Relaxed structures from a DFT study of these cases:
- a (001) superlattice of rutile TiO2 and SnO2; 2 and 2 cation planes in turn, stress-free
- rutile SnO2; stress-free

They can include metastable forms, forms that only their symmetry keeps from distorting, and reference structures, such as a clean host or a free molecule. Many lattices were held, and may come from another functional. Learned potentials proposed many of the starting structures, and made any amorphous part.

A crystal, started in the rutile structure (SnTiO4), relaxed in PBEsol with the lattice free:
{"group": "P-42_1m", "cell": {"a": 4.673, "c": 6.19}, "sites": [["O", "4e", 0.1906, 0.6906, 0.1367], ["O", "4e", 0.1994, 0.6994, 0.6111], ["Sn", "2c", 0, 0.5, 0.8718], ["Ti", "2c", 0, 0.5, 0.3843]]}

A crystal, started in the rutile structure (SnTiO4), relaxed in r2SCAN+rVV10 with the lattice free:
{"group": "P-42_1m", "cell": {"a": 4.66, "c": 6.185}, "sites": [["O", "4e", 0.1913, 0.6913, 0.1355], ["O", "4e", 0.1995, 0.6995, 0.6125], ["Sn", "2c", 0, 0.5, 0.8718], ["Ti", "2c", 0, 0.5, 0.3829]]}

A crystal, started in the rutile structure (SnTiO4), relaxed in LDA with the lattice free:
{"group": "P-42_1m", "cell": {"a": 4.632, "c": 6.148}, "sites": [["O", "4e", 0.1908, 0.6908, 0.1365], ["O", "4e", 0.2, 0.7, 0.6112], ["Sn", "2c", 0, 0.5, 0.8714], ["Ti", "2c", 0, 0.5, 0.3839]]}
